Relaxed surfaces of K2MgMoAs2O10 (P1)

Miller indices refer to the conventional cell with roughly a = 9.4 Å, b = 9.5 Å, c = 10.9 Å, alpha = 90.3°, beta = 90.5°, gamma = 90.2°. A slab's termination, or an adsorbate's site, needn't be the most stable one. Unless it was free, the lattice is the bulk crystal's, which may come from another functional.

A (110) slab (16 As, 16 K, 8 Mg, 8 Mo and 80 O atoms), relaxed in r2SCAN with the first 72 atoms held:
128
Lattice="10.9792 0 0 -0.0411 13.312 0 0 0 29.3128" pbc="T T F"
Mg 4.795 11.481 9.343
O 7.807 0.121 9.534
K 0.064 6.694 9.514
K 9.751 10.181 9.657
O 5.373 2.917 9.867
Mo 5.007 4.829 10.008
As 4.826 8.235 10.15
As 4.778 1.405 10.474
O 3.456 11.018 10.891
O 6.333 11.688 10.884
O 0.255 1.936 11.031
O 3.569 4.572 10.954
O 3.377 8.288 11.049
O 6.104 5.436 11.218
O 3.331 1.6 11.27
Mg 1.961 3.097 11.262
O 6.028 8.27 11.299
Mo 2.136 9.941 11.283
Mg 7.588 7.048 11.403
O 9.14 8.302 11.439
Mo 7.489 12.885 11.42
O 0.819 8.355 11.508
O 5.972 0.99 11.604
O 8.622 1.344 11.633
O 0.846 11.081 11.612
O 8.994 5.494 11.721
O 8.918 11.926 11.733
O 0.568 4.692 11.777
As 10.181 1.617 12.28
As 10.416 8.349 12.507
Mo 10.218 5.002 12.86
O 9.829 3.084 13.146
K 4.286 6.59 13.114
O 2.577 9.633 13.179
K 5.668 10.049 13.158
Mg 10.5 11.66 13.227
O 10.638 0.431 13.341
O 2.014 2.807 13.3
O 10.586 6.877 13.396
O 7.1 12.981 13.351
O 7.326 7.261 13.513
O 10.37 9.606 13.584
K 3.216 0.466 13.668
K 6.89 2.548 13.671
O 1.26 11.831 14.312
O 8.784 5.022 14.41
As 1.869 3.834 14.587
O 0.437 4.761 14.567
O 6.114 4.989 14.569
As 7.425 6.016 14.61
As 2.303 10.568 14.616
O 3.109 4.92 14.785
O 3.868 11.217 14.823
O 9.181 11.732 14.762
As 7.699 12.478 14.899
O 6.578 11.281 15.324
O 4.864 2.689 15.611
K 8.797 9.25 15.8
O 1.852 9.571 15.85
O 7.761 0.474 15.924
O 4.554 6.905 15.879
K 1.466 6.957 15.899
O 1.61 2.884 16.013
Mg 4.735 4.77 15.985
O 4.621 13.302 15.999
O 7.706 6.721 16.176
K -0.037 13.294 16.156
K 9.691 3.469 16.298
O 5.273 9.518 16.509
Mo 4.906 11.43 16.649
As 4.766 1.524 16.791
As 4.677 8.006 17.116
K 7.298 3.318 6.34
K 4.504 0.008 6.679
O 6.82 6.804 6.784
O 2.296 9.235 6.787
K 4.029 7.375 6.864
O 7.259 0.836 6.997
K 7.226 9.412 7.377
O 1.463 5.653 7.473
O 8.759 11.749 7.621
O 8.857 5.027 7.709
O 0.525 11.272 7.827
As 1.949 10.433 7.863
O 6.105 11.789 7.895
As 7.493 12.763 7.907
O 3.882 4.389 8.031
As 7.555 6.019 8.063
O 3.208 11.544 8.106
As 2.249 4.453 8.224
O 6.396 4.771 8.572
O 5.005 9.362 8.949
O 1.511 3.353 9.182
O 4.583 0.303 9.258
O 7.88 7.076 9.337
O 4.629 6.665 9.384
K 8.381 2.855 9.473
O 1.715 9.597 9.464
K 1.494 13.188 9.622
O 6.28 4.984 17.432
O 3.279 1.706 17.616
O 3.458 4.55 17.629
O 3.48 11.121 17.577
Mg 1.929 9.736 17.772
Mg 7.426 0.173 17.923
O 6.022 1.518 17.876
Mo 7.308 6.266 17.935
O 0.24 8.553 17.869
O 6.019 11.981 17.863
Mo 2.176 3.426 17.98
O 0.633 4.489 17.993
O 3.281 8.256 17.972
O 8.954 11.996 18.131
O 10.96 1.635 18.21
O 5.911 7.52 18.302
O 8.566 7.957 18.32
O 0.723 11.316 18.361
O 8.524 5.344 18.792
As 10.088 8.18 19.038
Mo 10.197 11.442 19.246
O 8.4 1.292 19.307
As 9.897 1.931 19.419
Mg 10.485 5.047 19.493
O 2.214 3.078 19.637
O 9.877 9.691 19.941
O 10.532 6.932 20.034
O 10.079 3.264 20.358
O 10.349 12.657 20.438
